Relaxed structures: I41/a BaWO4(001) on I4/mmm Sr2TiO4(001)

1 cell of BaWO4(001) on 2 of Sr2TiO4(001), with [010] along [1-10]; the film is strained by −2.1% and −2.1% in the plane and +1.5% along its normal. The learned potential PET-MAD placed the film on the substrate, for up to three pairs of terminations. DFT then relaxed up to 6 Å on each side of the interface, with the rest of the substrate held and the rest of the film rigid, and the same atoms of each slab alone.

The interface (6 Ba, 48 O, 12 Sr, 6 Ti and 6 W atoms), relaxed in r2SCAN+rVV10:
78
Lattice="3.8813 3.8813 0 -3.8813 3.8813 0 0 0 50.4" pbc="T T F"
O -0.007 3.88 7.018
O 3.875 3.88 7.018
Sr -1.936 1.946 7.184
Sr 1.946 1.946 7.184
Ti 0.002 0.004 8.958
O -0.003 1.942 8.97
O -1.944 3.883 8.972
Ti 0.002 3.885 8.958
O 1.937 3.882 8.972
O -0.003 5.823 8.97
Sr -1.939 1.944 10.816
Sr 1.942 1.944 10.816
O -0.005 3.882 10.971
O 3.876 3.882 10.971
O -1.941 1.941 13.284
O 1.941 1.941 13.284
Sr 0 0 13.443
Sr 0 3.881 13.443
Ti -1.941 1.941 15.274
O 0 1.941 15.274
Ti 1.941 1.941 15.274
O -1.941 3.881 15.274
O 1.941 3.881 15.274
O 0 5.822 15.274
Sr 0 0 17.104
Sr 0 3.881 17.104
O -1.941 1.941 17.263
O 1.941 1.941 17.263
O 0.034 0.035 19.567
O -0.035 3.834 19.581
Sr 1.928 1.937 19.725
Sr -1.925 1.962 19.724
O 1.932 3.891 21.506
O 0.005 5.814 21.498
Ti -0.005 0.009 21.593
O 0 1.952 21.63
O -1.93 3.898 21.616
Ti 0.014 3.908 21.551
Sr -1.936 1.979 23.349
Sr 1.95 1.969 23.351
O -0.094 7.631 23.482
O 0.094 3.965 23.62
O -2.363 4.826 25.624
O -1.353 1.575 25.735
Ba 0.105 4.293 26.362
W 0.013 0.768 26.555
O -0.435 6.872 27.049
O 0.276 1.861 27.923
O -1.488 3.87 28.552
O 1.596 4.917 28.685
W -1.711 2.454 29.617
Ba 2.216 2.467 29.636
O -0.27 2.152 30.641
O 0.774 6.758 30.64
O 1.671 4.091 31.798
O -1.167 4.818 31.796
Ba 0.252 0.573 32.813
W 0.251 4.453 32.814
O -0.111 3.033 33.83
O 0.611 5.873 33.83
O 2.554 3.933 34.983
O -2.049 4.973 34.984
Ba -1.69 2.513 36.002
W 2.193 2.513 36
O 0.774 2.877 37.016
O -0.27 6.033 37.018
O -2.211 4.091 38.175
O 2.715 4.818 38.173
W 0.251 0.571 39.188
Ba 0.252 4.455 39.189
O 0.631 1.988 40.197
O -0.134 6.918 40.197
O -1.312 3.99 41.357
O 1.807 4.915 41.362
W -1.694 2.513 42.308
Ba 2.188 2.511 42.408
O -0.295 2.174 43.33
O 0.789 6.742 43.326

The strained slab of I41/a BaWO4(001) alone (6 Ba, 24 O and 6 W atoms), relaxed in r2SCAN+rVV10:
36
Lattice="3.8813 3.8813 0 -3.8813 3.8813 0 0 0 32" pbc="T T F"
O -2.277 4.189 7.098
O 2.697 4.852 7.104
Ba 0.213 4.449 8.012
W 0.203 0.601 8.129
O -0.174 6.857 9.038
O 0.559 2.058 9.12
O -1.357 3.942 10.2
O 1.776 4.983 10.21
W -1.712 2.521 11.218
Ba 2.172 2.522 11.232
O -0.292 2.162 12.235
O 0.752 6.768 12.233
O 1.649 4.101 13.392
O -1.188 4.828 13.39
Ba 0.231 0.583 14.406
W 0.23 4.463 14.408
O -0.133 3.043 15.424
O 0.59 5.883 15.424
O 2.533 3.943 16.577
O -2.071 4.984 16.578
Ba -1.712 2.523 17.596
W 2.171 2.523 17.593
O 0.752 2.887 18.61
O -0.291 6.043 18.612
O -2.232 4.101 19.769
O 2.693 4.828 19.767
W 0.229 0.581 20.781
Ba 0.23 4.465 20.783
O 0.61 1.998 21.791
O -0.156 6.928 21.791
O -1.333 4 22.951
O 1.785 4.925 22.956
W -1.715 2.523 23.902
Ba 2.166 2.521 24.002
O -0.317 2.184 24.923
O 0.767 6.752 24.92
